Relaxed structures: P-3m1 Hf2N2S(01-11) on P-1 CaGe2O5(10-1)

3 cells of Hf2N2S(01-11) on 2 of CaGe2O5(10-1), with [1-213] along [111]; the film is strained by +4.3% and −1.6% in the plane and −1.5% along its normal. The learned potential PET-MAD placed the film on the substrate, for up to three pairs of terminations. DFT then relaxed up to 6 Å on each side of the interface, with the rest of the substrate held and the rest of the film rigid, and the same atoms of each slab alone.

The interface (16 Ca, 32 Ge, 48 Hf, 48 N, 80 O and 24 S atoms), relaxed in r2SCAN+rVV10:
248
Lattice="2.1756 7.0681 0 -11.0514 0 0 0 0 53.76" pbc="T T F"
O -4.756 5.581 6.769
O 0.77 5.581 6.769
O -8.141 1.127 6.932
O -2.615 1.127 6.932
O -7.644 5.849 6.887
O -2.118 5.849 6.887
Ge -6.106 6.488 7.413
Ge -0.58 6.488 7.413
O -5.486 3.049 7.62
O 0.04 3.049 7.62
Ge -6.961 2.234 7.74
Ge -1.435 2.234 7.74
Ge -8.945 5.036 7.766
Ge -3.419 5.036 7.766
O -8.248 3.445 8.297
O -2.722 3.445 8.297
O -6.331 1.014 8.895
O -0.805 1.014 8.895
O -6.326 6.501 9.181
O -0.8 6.501 9.181
Ca -9.797 1.926 9.433
Ca -4.272 1.926 9.433
O -3.844 5.49 9.416
O 1.682 5.49 9.416
Ge -4.787 6.972 10.188
Ge 0.738 6.972 10.188
Ca -7.537 5.141 10.708
Ca -2.011 5.141 10.708
O -10.793 0.244 11.028
O -5.267 0.244 11.028
O -7.961 1.228 10.958
O -2.435 1.228 10.958
O -9.054 3.438 11.431
O -3.528 3.438 11.431
O -6.37 3.247 11.563
O -0.844 3.247 11.563
O -5.361 5.8 11.63
O 0.165 5.8 11.63
Ge -4.971 4.145 12.112
Ge 0.554 4.145 12.112
Ge -7.815 2.271 12.433
Ge -2.289 2.271 12.433
Ge -10.658 0.397 12.753
Ge -5.132 0.397 12.753
O -9.251 1.302 13.271
O -3.726 1.302 13.271
O -8.108 5.821 13.285
O -2.583 5.821 13.285
O -6.57 1.145 13.413
O -1.044 1.145 13.413
O -7.764 3.316 13.926
O -2.238 3.316 13.926
O -4.835 4.282 13.857
O 0.691 4.282 13.857
Ca -5.891 6.531 14.242
Ca -0.365 6.531 14.242
Ge -8.697 4.644 14.745
Ge -3.171 4.644 14.745
Ca -5.977 2.757 15.248
Ca -0.452 2.757 15.248
O -7.034 5.007 15.634
O -1.508 5.007 15.634
O -4.105 5.973 15.564
O 1.421 5.973 15.564
O -7.474 1.075 16.078
O -1.948 1.075 16.078
O -10.318 0.918 16.219
O -4.792 0.918 16.219
O -9.286 3.467 16.206
O -3.76 3.467 16.206
Ge -8.911 1.823 16.737
Ge -3.386 1.823 16.737
Ge -4.053 7.017 17.058
Ge 1.472 7.017 17.058
Ge -6.897 5.143 17.378
Ge -1.371 5.143 17.378
O -6.523 3.499 17.91
O -0.997 3.499 17.91
O -5.49 6.048 17.896
O 0.035 6.048 17.896
O -8.334 5.891 18.038
O -2.809 5.891 18.038
O -8.775 1.96 18.482
O -3.249 1.96 18.482
O -6.178 0.993 18.552
O -0.652 0.993 18.552
Ca -4.305 4.209 18.867
Ca 1.22 4.209 18.867
Ge -7.131 2.295 19.389
Ge -1.599 2.315 19.372
Ca -4.393 0.398 19.818
Ca -9.951 0.425 19.894
O -8.044 3.626 20.23
O -2.542 3.624 20.22
O -5.452 2.627 20.342
O 0.05 2.753 20.255
O -7.745 1.093 20.718
O -2.224 1.094 20.711
O 1.759 5.745 20.732
O -3.735 5.793 20.718
O -6.63 5.666 20.935
O -1.099 5.651 20.892
Ge -5.181 6.57 21.333
Ge 0.33 6.57 21.325
Ge -8.036 4.64 21.748
Ge -2.493 4.646 21.726
Ge 0.209 2.847 21.994
Ge -5.314 2.87 22.07
O -10.586 1.138 22.32
O -9.405 3.61 22.613
O -3.884 3.71 22.586
O -1.215 3.525 22.766
O -6.743 3.598 22.777
O -4.953 1.335 22.879
O -4.962 6.794 23.027
O 0.473 6.767 23.039
O -8.096 5.671 23.292
O -2.424 5.662 23.269
Ge -10.986 0.172 23.796
Ca -2.76 1.933 23.981
Ca -7.986 1.964 24.046
Ge -3.205 7.055 24.038
Ca -0.465 5.327 24.492
Ca -6.205 5.612 24.531
O -9.555 0.549 24.851
O -3.899 0.205 25.083
O -1 0.725 25.097
O -6.678 0.286 25.209
N -3.3 2.715 26.185
N -7.012 2.825 26.183
N 0.357 2.971 26.185
Hf -10.71 1.003 26.8
Hf -5.13 3.483 27.04
Hf -8.831 3.59 27.044
Hf -3.344 0.818 27.062
Hf -1.502 3.52 27.099
S -3.301 5.535 27.088
S -6.912 5.698 27.121
S 0.369 5.692 27.091
Hf -6.998 0.852 27.159
N -8.888 1.635 27.81
N -5.168 1.56 27.866
N -1.456 1.587 27.852
N -8.808 4.041 29.054
N -5.135 3.995 29.055
N -1.435 4.014 29.099
Hf -3.27 4.832 29.717
Hf -6.952 4.852 29.727
Hf 0.422 4.866 29.728
S -8.621 7.005 29.837
S -4.944 7.026 29.776
S -1.262 7.019 29.786
Hf -1.447 2.043 29.943
Hf -8.858 2.066 29.916
Hf -5.154 2.065 29.969
N -7.004 2.893 30.638
N -3.307 2.885 30.641
N 0.389 2.899 30.639
N -6.853 5.362 31.758
N -3.17 5.362 31.758
N 0.514 5.362 31.758
Hf -8.684 6.184 32.457
Hf -5 6.184 32.457
Hf -1.316 6.184 32.457
S -8.884 1.268 32.565
S -5.2 1.268 32.565
S -1.517 1.268 32.565
Hf -6.907 3.422 32.675
Hf -3.223 3.422 32.675
Hf 0.461 3.422 32.675
N -8.738 4.243 33.374
N -5.054 4.243 33.374
N -1.37 4.243 33.374
N -8.632 6.702 34.5
N -4.948 6.702 34.5
N -1.264 6.702 34.5
Hf -8.954 0.456 35.199
Hf -5.271 0.456 35.199
Hf -1.587 0.456 35.199
S -6.979 2.608 35.308
S -3.295 2.608 35.308
S 0.389 2.608 35.308
Hf -8.685 4.761 35.417
Hf -5.002 4.761 35.417
Hf -1.318 4.761 35.417
N -6.833 5.583 36.117
N -3.149 5.583 36.117
N 0.535 5.583 36.117
N -8.902 0.974 37.243
N -5.218 0.974 37.243
N -1.535 0.974 37.243
Hf -7.049 1.796 37.942
Hf -3.365 1.796 37.942
Hf 0.318 1.796 37.942
S -8.758 3.948 38.051
S -5.074 3.948 38.051
S -1.39 3.948 38.051
Hf -6.78 6.101 38.16
Hf -3.096 6.101 38.16
Hf 0.587 6.101 38.16
N -8.611 6.923 38.859
N -4.927 6.923 38.859
N -1.244 6.923 38.859
N -6.997 2.314 39.986
N -3.313 2.314 39.986
N 0.37 2.314 39.986
Hf -8.828 3.136 40.685
Hf -5.144 3.136 40.685
Hf -1.46 3.136 40.685
S -6.852 5.288 40.793
S -3.169 5.288 40.793
S 0.515 5.288 40.793
Hf -10.735 0.373 40.903
Hf -7.051 0.373 40.903
Hf -3.367 0.373 40.903
N -8.882 1.195 41.602
N -5.198 1.195 41.602
N -1.514 1.195 41.602
N -8.76 3.624 42.727
N -5.077 3.624 42.727
N -1.393 3.624 42.727
Hf -6.905 4.445 43.364
Hf -3.221 4.445 43.364
Hf 0.463 4.445 43.364
S -8.569 6.661 43.497
S -4.885 6.661 43.497
S -1.201 6.661 43.497
Hf -8.813 1.695 43.696
Hf -5.13 1.695 43.696
Hf -1.446 1.695 43.696
N -6.954 2.55 44.388
N -3.27 2.55 44.388
N 0.414 2.55 44.388
N -6.773 5.074 45.325
N -3.09 5.074 45.325
N 0.594 5.074 45.325
Hf -8.622 5.88 46.03
Hf -4.938 5.88 46.03
Hf -1.255 5.88 46.03
S -8.922 0.82 46.441
S -5.238 0.82 46.441
S -1.554 0.82 46.441
Hf -6.799 3.258 46.385
Hf -3.115 3.258 46.385
Hf 0.569 3.258 46.385
N -8.624 4.08 47.021
N -4.941 4.08 47.021
N -1.257 4.08 47.021

The strained slab of P-3m1 Hf2N2S(01-11) alone (48 Hf, 48 N and 24 S atoms), relaxed in r2SCAN+rVV10:
120
Lattice="2.1756 7.0681 0 -11.0514 0 0 0 0 34.56" pbc="T T F"
N -7.096 2.456 6.944
N -3.412 2.456 6.944
N 0.272 2.456 6.944
S -6.783 5.728 7.478
S -3.098 5.729 7.477
S 0.585 5.729 7.478
Hf -8.918 3.263 7.574
Hf -5.234 3.263 7.574
Hf -1.551 3.263 7.574
Hf -10.78 0.647 7.921
Hf -7.097 0.647 7.921
Hf -3.413 0.647 7.921
N -8.943 1.456 8.624
N -5.26 1.456 8.624
N -1.576 1.456 8.624
N -8.781 3.989 9.568
N -5.097 3.989 9.568
N -1.414 3.989 9.568
Hf -6.922 4.827 10.273
Hf -3.238 4.827 10.273
Hf 0.446 4.827 10.273
S -8.651 6.941 10.463
S -4.967 6.941 10.463
S -1.283 6.942 10.464
Hf -8.825 2.079 10.589
Hf -5.141 2.079 10.589
Hf -1.458 2.079 10.589
N -6.97 2.9 11.235
N -3.287 2.9 11.235
N 0.397 2.9 11.235
N -6.844 5.334 12.359
N -3.16 5.334 12.359
N 0.523 5.334 12.359
Hf -8.675 6.156 13.058
Hf -4.991 6.156 13.058
Hf -1.307 6.156 13.058
S -8.875 1.24 13.167
S -5.191 1.24 13.167
S -1.508 1.24 13.167
Hf -6.898 3.393 13.276
Hf -3.214 3.393 13.276
Hf 0.47 3.393 13.276
N -8.729 4.215 13.975
N -5.045 4.215 13.975
N -1.361 4.215 13.975
N -8.623 6.674 15.102
N -4.939 6.674 15.102
N -1.255 6.674 15.102
Hf -8.945 0.427 15.801
Hf -5.262 0.427 15.801
Hf -1.578 0.427 15.801
S -6.97 2.58 15.909
S -3.286 2.58 15.909
S 0.398 2.58 15.909
Hf -8.676 4.733 16.019
Hf -4.993 4.733 16.019
Hf -1.309 4.733 16.019
N -6.824 5.554 16.718
N -3.14 5.554 16.718
N 0.544 5.554 16.718
N -8.893 0.946 17.844
N -5.21 0.946 17.844
N -1.526 0.946 17.844
Hf -7.04 1.767 18.544
Hf -3.356 1.767 18.544
Hf 0.327 1.767 18.544
S -8.749 3.92 18.652
S -5.065 3.92 18.652
S -1.381 3.92 18.652
Hf -6.771 6.073 18.762
Hf -3.087 6.073 18.762
Hf 0.596 6.073 18.762
N -8.602 6.894 19.461
N -4.918 6.894 19.461
N -1.235 6.894 19.461
N -6.988 2.286 20.587
N -3.304 2.286 20.587
N 0.379 2.286 20.587
Hf -8.819 3.107 21.286
Hf -5.135 3.107 21.286
Hf -1.451 3.107 21.286
S -6.843 5.26 21.395
S -3.16 5.26 21.395
S 0.524 5.26 21.395
Hf -10.726 0.345 21.504
Hf -7.042 0.345 21.504
Hf -3.358 0.345 21.504
N -8.873 1.166 22.203
N -5.189 1.166 22.203
N -1.505 1.166 22.203
N -8.751 3.596 23.329
N -5.067 3.596 23.329
N -1.384 3.596 23.329
Hf -6.896 4.417 23.966
Hf -3.212 4.417 23.966
Hf 0.472 4.417 23.966
S -8.56 6.633 24.098
S -4.876 6.633 24.098
S -1.192 6.633 24.098
Hf -8.804 1.667 24.297
Hf -5.12 1.667 24.297
Hf -1.437 1.667 24.297
N -6.945 2.522 24.989
N -3.261 2.522 24.989
N 0.423 2.522 24.989
N -6.764 5.045 25.927
N -3.081 5.045 25.927
N 0.603 5.045 25.927
Hf -8.613 5.851 26.631
Hf -4.929 5.851 26.631
Hf -1.246 5.851 26.631
S -8.913 0.791 27.042
S -5.229 0.791 27.042
S -1.545 0.791 27.042
Hf -6.79 3.23 26.986
Hf -3.106 3.23 26.986
Hf 0.578 3.23 26.986
N -8.615 4.051 27.622
N -4.932 4.051 27.622
N -1.248 4.051 27.622

The interface (16 Ca, 32 Ge, 48 Hf, 48 N, 80 O and 24 S atoms), relaxed in r2SCAN+rVV10:
248
Lattice="2.1756 7.0681 0 -11.0514 0 0 0 0 53.76" pbc="T T F"
O -10.273 1.974 6.964
O -4.748 1.974 6.964
O -7.835 0.738 7.168
O -2.309 0.738 7.168
Ca -5.684 3.921 7.485
Ca -0.159 3.921 7.485
Ge -8.792 1.95 7.946
Ge -3.266 1.95 7.946
Ca -5.926 0.457 8.183
Ca -0.4 0.457 8.183
O -9.317 3.626 8.563
O -3.791 3.626 8.563
O -6.898 2.581 8.736
O -1.372 2.581 8.736
O -5.133 5.723 9.101
O 0.393 5.723 9.101
O -7.959 5.636 9.204
O -2.434 5.636 9.204
O -9.219 1.094 9.541
O -3.694 1.094 9.541
Ge -6.561 6.472 9.823
Ge -1.036 6.472 9.823
Ge -9.347 4.631 10.104
Ge -3.821 4.631 10.104
Ge -6.7 2.732 10.459
Ge -1.174 2.732 10.459
O -5.247 3.61 10.912
O 0.278 3.61 10.912
O -6.378 1.099 11.023
O -0.852 1.099 11.023
O -8.111 3.534 11.111
O -2.585 3.534 11.111
O -3.797 5.671 11.594
O 1.728 5.671 11.594
O -6.394 6.535 11.563
O -0.869 6.535 11.563
Ca -9.641 1.787 11.933
Ca -4.116 1.787 11.933
Ge -4.757 6.966 12.444
Ge 0.769 6.966 12.444
Ca -7.563 5.08 12.947
Ca -2.037 5.08 12.947
O -10.795 0.261 13.333
O -5.269 0.261 13.333
O -7.866 1.227 13.263
O -2.34 1.227 13.263
O -9.059 3.397 13.777
O -3.534 3.397 13.777
O -6.378 3.24 13.918
O -0.852 3.24 13.918
O -5.345 5.789 13.905
O 0.18 5.789 13.905
Ge -4.971 4.145 14.436
Ge 0.554 4.145 14.436
Ge -7.815 2.271 14.757
Ge -2.289 2.271 14.757
Ge -10.658 0.397 15.078
Ge -5.132 0.397 15.078
O -9.251 1.302 15.596
O -3.726 1.302 15.596
O -8.108 5.821 15.609
O -2.583 5.821 15.609
O -6.57 1.145 15.737
O -1.044 1.145 15.737
O -4.835 4.282 16.181
O 0.691 4.282 16.181
O -7.764 3.316 16.251
O -2.238 3.316 16.251
Ca -5.891 6.531 16.567
Ca -0.365 6.531 16.567
Ge -8.697 4.644 17.07
Ge -3.171 4.644 17.07
Ca -5.977 2.757 17.572
Ca -0.452 2.757 17.572
O -4.105 5.973 17.889
O 1.421 5.973 17.889
O -7.034 5.007 17.958
O -1.508 5.007 17.958
O -7.474 1.075 18.402
O -1.948 1.075 18.402
O -10.318 0.918 18.544
O -4.792 0.918 18.544
O -9.286 3.467 18.53
O -3.76 3.467 18.53
Ge -8.911 1.823 19.061
Ge -3.386 1.823 19.061
Ge -4.053 7.017 19.382
Ge 1.472 7.017 19.382
Ge -1.374 5.129 19.707
Ge -6.915 5.186 19.683
O -6.457 3.548 20.184
O -0.963 3.483 20.219
O -5.519 6.082 20.23
O 0.036 6.051 20.195
O -8.339 5.878 20.398
O -2.825 5.877 20.378
O -0.56 0.971 20.847
O -3.264 1.907 20.78
O -8.738 2.008 20.842
O -6.225 1.023 20.905
Ca -4.396 4.259 21.289
Ca 1.112 4.367 21.498
Ge -1.595 2.198 21.616
Ge -7.048 2.517 21.604
Ca -9.825 0.434 22.177
Ca -4.413 0.554 22.273
O -2.52 3.595 22.306
O -7.98 3.816 22.51
O -0.015 2.614 22.649
O -5.566 2.722 22.692
O -2.248 1.067 22.979
O -0.804 5.682 22.985
O -3.568 5.718 23.157
O -9.187 5.895 23.277
O -6.302 5.846 23.366
Ge -2.147 4.715 23.544
O -7.261 1.11 23.821
Ge 0.392 6.753 23.999
Ge -7.759 4.981 24.069
Ge -4.804 6.475 24.204
Ge -0.247 2.619 24.386
Ge -5.815 2.334 24.49
O -4.754 0.852 24.634
O -0.433 0.941 24.812
O -1.669 3.706 24.898
O -7.258 3.518 24.996
O -4.61 3.56 25.062
O 0.857 3.749 25.083
N -0.239 6.297 25.712
N -7.805 5.91 25.837
N -4.323 6.158 25.926
Hf -4.388 0.041 26.572
Hf -0.333 4.353 26.765
Hf 1.559 7.025 26.774
Hf -4.147 4.15 26.869
Hf -6.067 6.851 26.887
S -9.796 1.878 27.041
S -6.303 1.906 26.972
S -2.539 1.979 26.986
Hf -7.826 4.073 26.98
N -2.236 5.115 27.407
N -6.04 4.935 27.707
N 1.397 5.051 27.651
N -4.401 0.372 28.729
N -0.698 0.369 28.843
N -8.061 0.297 28.886
Hf -6.202 1.144 29.513
Hf -9.897 1.168 29.533
Hf -2.542 1.199 29.478
S -4.185 3.389 29.544
S -0.529 3.394 29.517
S -7.918 3.337 29.603
Hf -2.225 5.514 29.595
Hf 1.409 5.495 29.73
Hf -5.925 5.448 29.776
N -7.775 6.283 30.442
N -4.034 6.295 30.423
N -0.431 6.322 30.406
N -9.806 1.709 31.543
N -6.122 1.709 31.543
N -2.438 1.709 31.543
Hf -7.953 2.531 32.242
Hf -4.269 2.531 32.242
Hf -0.585 2.531 32.242
S -5.978 4.683 32.351
S -2.294 4.683 32.351
S 1.39 4.683 32.351
Hf -7.684 6.836 32.461
Hf -4 6.836 32.461
Hf -0.316 6.836 32.461
N -8.007 0.59 33.16
N -4.323 0.59 33.16
N -0.639 0.59 33.16
N -7.901 3.049 34.286
N -4.217 3.049 34.286
N -0.533 3.049 34.286
Hf -9.732 3.871 34.985
Hf -6.048 3.871 34.985
Hf -2.364 3.871 34.985
S -7.756 6.023 35.094
S -4.072 6.023 35.094
S -0.388 6.023 35.094
Hf -7.954 1.108 35.203
Hf -4.271 1.108 35.203
Hf -0.587 1.108 35.203
N -9.785 1.93 35.902
N -6.102 1.93 35.902
N -2.418 1.93 35.902
N -9.68 4.389 37.029
N -5.996 4.389 37.029
N -2.312 4.389 37.029
Hf -7.827 5.211 37.728
Hf -4.143 5.211 37.728
Hf -0.459 5.211 37.728
S -8.027 0.295 37.837
S -4.343 0.295 37.837
S -0.659 0.295 37.837
Hf -9.733 2.448 37.946
Hf -6.049 2.448 37.946
Hf -2.365 2.448 37.946
N -7.88 3.27 38.645
N -4.196 3.27 38.645
N -0.513 3.27 38.645
N -7.774 5.729 39.771
N -4.091 5.729 39.771
N -0.407 5.729 39.771
Hf -5.921 6.551 40.471
Hf -2.237 6.551 40.471
Hf 1.446 6.551 40.471
S -9.805 1.635 40.579
S -6.121 1.635 40.579
S -2.438 1.635 40.579
Hf -7.828 3.788 40.689
Hf -4.144 3.788 40.689
Hf -0.46 3.788 40.689
N -5.975 4.61 41.388
N -2.291 4.61 41.388
N 1.393 4.61 41.388
N -5.854 7.039 42.513
N -2.17 7.039 42.513
N 1.514 7.039 42.513
Hf -9.858 0.792 43.15
Hf -6.174 0.792 43.15
Hf -2.49 0.792 43.15
S -7.838 3.008 43.282
S -4.154 3.008 43.282
S -0.47 3.008 43.282
Hf -5.907 5.11 43.481
Hf -2.223 5.11 43.481
Hf 1.461 5.11 43.481
N -7.731 5.965 44.174
N -4.047 5.965 44.174
N -0.364 5.965 44.174
N -9.726 1.421 45.111
N -6.042 1.421 45.111
N -2.359 1.421 45.111
Hf -7.891 2.227 45.816
Hf -4.207 2.227 45.816
Hf -0.524 2.227 45.816
S -9.699 4.235 46.227
S -6.015 4.235 46.227
S -2.332 4.235 46.227
Hf -7.576 6.673 46.17
Hf -3.892 6.673 46.17
Hf -0.209 6.673 46.17
N -7.893 0.427 46.806
N -4.21 0.427 46.806
N -0.526 0.427 46.806
